Relaxed structures: F-43m AlP(100) on Pnnm CaCl2(010)

10 cells of AlP(100) on 6 of CaCl2(010), with [02-1] along [100]; the film is strained by +1.7% and +1.6% in the plane and −1.6% along its normal. The learned potential PET-MAD placed the film on the substrate, for up to three pairs of terminations. DFT then relaxed up to 6 Å on each side of the interface, with the rest of the substrate held and the rest of the film rigid, and the same atoms of each slab alone.

The interface (70 Al, 36 Ca, 72 Cl and 70 P atoms), relaxed in r2SCAN+rVV10:
248
Lattice="0 12.407 0 -12.4273 0 0 0 0 51.84" pbc="T T F"
Cl -12.422 4.192 6.668
Cl -8.28 4.192 6.668
Cl -4.138 4.192 6.668
Cl -12.422 10.395 6.668
Cl -8.28 10.395 6.668
Cl -4.138 10.395 6.668
Ca -10.353 3.147 7.953
Ca -6.211 3.147 7.953
Ca -2.068 3.147 7.953
Ca -10.353 9.351 7.953
Ca -6.211 9.351 7.953
Ca -2.068 9.351 7.953
Cl -12.423 1.544 8.909
Cl -8.281 1.544 8.909
Cl -4.138 1.544 8.909
Cl -12.423 7.747 8.909
Cl -8.281 7.747 8.909
Cl -4.138 7.747 8.909
Cl -10.354 4.706 10.156
Cl -6.212 4.706 10.156
Cl -2.07 4.706 10.156
Cl -10.354 10.91 10.156
Cl -6.212 10.91 10.156
Cl -2.07 10.91 10.156
Ca -8.285 0 11.147
Ca -4.142 0 11.147
Ca 0 0 11.147
Ca -8.285 6.204 11.147
Ca -4.142 6.204 11.147
Ca 0 6.204 11.147
Cl -10.356 1.423 12.22
Cl -6.214 1.423 12.22
Cl -2.071 1.423 12.22
Cl -10.356 7.627 12.22
Cl -6.214 7.627 12.22
Cl -2.071 7.627 12.22
Cl -8.285 4.525 13.295
Cl -4.142 4.525 13.295
Cl 0 4.525 13.295
Cl -8.285 10.728 13.295
Cl -4.142 10.728 13.295
Cl 0 10.728 13.295
Ca -10.356 3.102 14.375
Ca -6.214 3.102 14.375
Ca -2.071 3.102 14.375
Ca -10.356 9.305 14.375
Ca -6.214 9.305 14.375
Ca -2.071 9.305 14.375
Cl -8.285 1.679 15.456
Cl -4.142 1.679 15.456
Cl 0 1.679 15.456
Cl -8.285 7.882 15.456
Cl -4.142 7.882 15.456
Cl 0 7.882 15.456
Cl -10.356 4.78 16.53
Cl -6.214 4.78 16.53
Cl -2.071 4.78 16.53
Cl -10.356 10.984 16.53
Cl -6.214 10.984 16.53
Cl -2.071 10.984 16.53
Ca -8.285 0 17.611
Ca -4.142 0 17.611
Ca 0 0 17.611
Ca -8.285 6.204 17.611
Ca -4.142 6.204 17.611
Ca 0 6.204 17.611
Cl -10.356 1.423 18.691
Cl -6.214 1.423 18.691
Cl -2.071 1.423 18.691
Cl -10.356 7.627 18.691
Cl -6.214 7.627 18.691
Cl -2.071 7.627 18.691
Cl -8.285 4.525 19.766
Cl -4.142 4.525 19.766
Cl 0 4.525 19.766
Cl -8.285 10.728 19.766
Cl -4.142 10.728 19.766
Cl 0 10.728 19.766
Ca -10.314 3.082 20.826
Ca -2.132 3.097 20.835
Ca -6.195 9.337 20.767
Ca -6.146 2.981 20.916
Ca -1.998 9.293 20.881
Ca -10.433 9.37 20.878
Cl -8.34 7.926 21.65
Cl -4.074 7.918 21.85
Cl -4.064 1.721 22
Cl -12.4 8.009 22.227
Cl -8.298 1.868 22.298
Cl -0.005 2.073 22.306
Cl -10.469 11.508 22.675
Cl -10.234 4.992 22.783
Cl -6.355 11.176 22.771
Cl -2.177 5.029 22.854
Cl -6.026 4.701 23.029
Cl -2.258 11.042 23.063
Ca -8.022 6.296 23.659
Ca -4.151 6.322 24.095
Ca -0.23 0.091 24.195
Ca -12.395 5.211 24.234
Ca -8.36 12.242 24.284
Cl -6.115 8.046 24.419
Ca -4.502 10.607 24.614
P -5.92 0.746 25.924
P -0.855 3.062 25.901
Cl -7.868 9.967 25.932
P -3.188 8.286 25.985
P -11.212 10.825 25.969
P -8.541 5.426 26.156
Cl -9.555 1.912 26.294
Cl -4.603 4.489 26.312
Cl -12.042 7.031 26.335
Cl -2.329 11.972 26.401
Al -2.526 3.748 27.391
Al -9.487 10.299 27.387
Al -4.338 0.281 27.5
Al -7.55 1.295 27.482
Al -11.638 2.673 27.464
Al -6.727 5.108 27.471
Al -1.6 7.691 27.517
Al -10.032 6.298 27.592
Al -4.755 8.597 27.609
Al -0.232 11.307 27.604
P -2.142 5.709 28.75
P -3.433 2.042 28.806
P -7.129 3.215 28.828
P -10.895 4.476 28.841
P -5.916 6.943 28.779
P -9.668 8.31 28.778
P -4.708 10.673 28.775
P -8.471 11.952 28.814
P -12.149 0.824 28.88
P -0.951 9.472 28.913
Al -4.026 6.31 30.131
Al -7.796 7.652 30.12
Al -6.601 11.284 30.128
Al -10.271 0.192 30.196
Al -1.595 1.408 30.186
Al -5.284 2.635 30.181
Al -9.009 3.865 30.158
Al -0.323 5.108 30.174
Al -11.493 8.839 30.207
Al -2.848 10.084 30.195
P -5.925 0.744 31.491
P -9.644 2.038 31.536
P -0.964 3.263 31.53
P -4.675 4.496 31.518
P -8.399 5.763 31.48
P -12.137 6.972 31.522
P -3.449 8.19 31.503
P -7.166 9.455 31.519
P -10.888 10.718 31.53
P -2.204 11.943 31.52
Al -4.06 0.155 32.86
Al -7.788 1.395 32.86
Al -11.516 2.636 32.86
Al -2.817 3.877 32.86
Al -6.545 5.117 32.86
Al -10.274 6.358 32.86
Al -1.574 7.599 32.86
Al -5.303 8.84 32.86
Al -9.031 10.08 32.86
Al -0.332 11.321 32.86
P -12.138 0.775 34.204
P -3.439 2.016 34.204
P -7.167 3.256 34.204
P -10.895 4.497 34.204
P -2.196 5.738 34.204
P -5.924 6.979 34.204
P -9.652 8.219 34.204
P -0.953 9.46 34.204
P -4.681 10.701 34.204
P -8.409 11.941 34.204
Al -10.274 0.155 35.548
Al -1.574 1.395 35.548
Al -5.303 2.636 35.548
Al -9.031 3.877 35.548
Al -0.332 5.117 35.548
Al -4.06 6.358 35.548
Al -7.788 7.599 35.548
Al -11.516 8.84 35.548
Al -2.817 10.08 35.548
Al -6.545 11.321 35.548
P -5.924 0.775 36.892
P -9.652 2.016 36.892
P -0.953 3.256 36.892
P -4.681 4.497 36.892
P -8.409 5.738 36.892
P -12.138 6.979 36.892
P -3.439 8.219 36.892
P -7.167 9.46 36.892
P -10.895 10.701 36.892
P -2.196 11.941 36.892
Al -4.06 0.155 38.236
Al -7.788 1.395 38.236
Al -11.516 2.636 38.236
Al -2.817 3.877 38.236
Al -6.545 5.117 38.236
Al -10.274 6.358 38.236
Al -1.574 7.599 38.236
Al -5.303 8.84 38.236
Al -9.031 10.08 38.236
Al -0.332 11.321 38.236
P -12.135 0.774 39.555
P -3.441 2.018 39.598
P -7.165 3.256 39.555
P -10.898 4.499 39.598
P -2.194 5.737 39.555
P -5.927 6.981 39.598
P -9.65 8.218 39.555
P -0.956 9.462 39.598
P -4.679 10.7 39.555
P -8.412 11.943 39.598
Al -10.306 0.17 40.916
Al -1.541 1.391 40.907
Al -5.335 2.652 40.916
Al -8.997 3.872 40.907
Al -0.364 5.133 40.916
Al -4.026 6.354 40.907
Al -7.82 7.615 40.916
Al -11.483 8.835 40.907
Al -2.849 10.096 40.916
Al -6.512 11.316 40.907
P -5.922 0.774 42.27
P -9.651 2.026 42.269
P -0.952 3.256 42.27
P -4.68 4.508 42.269
P -8.408 5.737 42.27
P -12.136 6.989 42.269
P -3.437 8.219 42.27
P -7.166 9.47 42.269
P -10.893 10.7 42.27
P -2.195 11.952 42.269
Al -3.893 0.653 43.511
Al -7.946 0.921 43.506
Al -11.349 3.134 43.511
Al -2.975 3.402 43.506
Al -6.378 5.615 43.511
Al -10.431 5.884 43.506
Al -1.407 8.097 43.511
Al -5.46 8.365 43.506
Al -8.864 10.578 43.511
Al -0.489 10.846 43.506
P -3.484 2.046 45.191
P -10.94 4.527 45.191
P -5.97 7.009 45.191
P -0.999 9.49 45.191
P -8.455 11.971 45.191

The strained slab of F-43m AlP(100) alone (70 Al and 70 P atoms), relaxed in r2SCAN+rVV10:
140
Lattice="0 12.407 0 -12.4273 0 0 0 0 33.6" pbc="T T F"
P -5.922 0.76 7.154
P -0.952 3.242 7.153
P -8.408 5.723 7.154
P -3.437 8.204 7.153
P -10.894 10.686 7.154
Al -4.541 0.315 8.813
Al -7.293 1.232 8.814
Al -11.999 2.798 8.812
Al -2.323 3.714 8.812
Al -7.027 5.279 8.813
Al -9.779 6.195 8.814
Al -2.056 7.76 8.811
Al -4.808 8.676 8.812
Al -9.514 10.242 8.813
Al -12.266 11.158 8.813
P -12.131 0.774 10.063
P -3.435 2.016 10.062
P -7.16 3.255 10.064
P -10.891 4.497 10.062
P -2.189 5.737 10.063
P -5.92 6.979 10.063
P -9.646 8.218 10.064
P -0.95 9.46 10.062
P -4.675 10.699 10.064
P -8.406 11.941 10.063
Al -10.262 0.176 11.427
Al -1.577 1.374 11.424
Al -5.29 2.657 11.427
Al -9.033 3.856 11.424
Al -0.32 5.138 11.427
Al -4.062 6.337 11.424
Al -7.776 7.619 11.427
Al -11.519 8.819 11.424
Al -2.804 10.101 11.426
Al -6.547 11.3 11.424
P -5.92 0.775 12.759
P -9.648 2.017 12.782
P -0.949 3.256 12.759
P -4.676 4.498 12.782
P -8.405 5.738 12.759
P -12.133 6.979 12.782
P -3.434 8.219 12.759
P -7.162 9.461 12.782
P -10.891 10.7 12.759
P -2.191 11.942 12.782
Al -4.055 0.156 14.113
Al -7.783 1.397 14.113
Al -11.511 2.638 14.113
Al -2.812 3.878 14.113
Al -6.541 5.119 14.113
Al -10.269 6.36 14.113
Al -1.57 7.601 14.113
Al -5.298 8.841 14.113
Al -9.026 10.082 14.113
Al -0.327 11.323 14.113
P -12.133 0.777 15.457
P -3.434 2.017 15.457
P -7.162 3.258 15.457
P -10.89 4.499 15.457
P -2.191 5.739 15.457
P -5.919 6.98 15.457
P -9.647 8.221 15.457
P -0.948 9.461 15.457
P -4.676 10.702 15.457
P -8.405 11.943 15.457
Al -10.269 0.156 16.801
Al -1.57 1.397 16.801
Al -5.298 2.638 16.801
Al -9.026 3.878 16.801
Al -0.327 5.119 16.801
Al -4.055 6.36 16.801
Al -7.783 7.601 16.801
Al -11.511 8.841 16.801
Al -2.812 10.082 16.801
Al -6.541 11.323 16.801
P -5.919 0.777 18.145
P -9.647 2.017 18.145
P -0.948 3.258 18.145
P -4.676 4.499 18.145
P -8.405 5.739 18.145
P -12.133 6.98 18.145
P -3.434 8.221 18.145
P -7.162 9.461 18.145
P -10.89 10.702 18.145
P -2.191 11.943 18.145
Al -4.055 0.156 19.489
Al -7.783 1.397 19.489
Al -11.511 2.638 19.489
Al -2.812 3.878 19.489
Al -6.541 5.119 19.489
Al -10.269 6.36 19.489
Al -1.57 7.601 19.489
Al -5.298 8.841 19.489
Al -9.026 10.082 19.489
Al -0.327 11.323 19.489
P -12.131 0.776 20.807
P -7.16 3.257 20.807
P -2.189 5.739 20.807
P -9.645 8.22 20.807
P -4.674 10.701 20.807
P -3.437 2.019 20.85
P -10.893 4.501 20.85
P -5.922 6.982 20.85
P -0.951 9.464 20.85
P -8.408 11.945 20.85
Al -10.301 0.172 22.169
Al -1.536 1.392 22.16
Al -5.33 2.653 22.169
Al -8.992 3.874 22.16
Al -0.359 5.135 22.169
Al -4.021 6.355 22.16
Al -7.816 7.616 22.169
Al -11.478 8.836 22.16
Al -2.845 10.098 22.169
Al -6.507 11.318 22.16
P -5.918 0.776 23.523
P -9.646 2.028 23.522
P -0.947 3.257 23.523
P -4.676 4.509 23.522
P -8.403 5.739 23.523
P -12.132 6.991 23.522
P -3.432 8.22 23.523
P -7.161 9.472 23.522
P -10.889 10.701 23.523
P -2.19 11.953 23.522
Al -3.888 0.654 24.763
Al -7.941 0.922 24.759
Al -11.345 3.135 24.763
Al -2.97 3.404 24.759
Al -6.374 5.617 24.763
Al -10.426 5.885 24.759
Al -1.403 8.098 24.763
Al -5.455 8.367 24.759
Al -8.859 10.58 24.763
Al -0.484 10.848 24.759
P -3.479 2.047 26.443
P -10.936 4.529 26.443
P -5.965 7.01 26.443
P -0.994 9.492 26.443
P -8.45 11.973 26.443
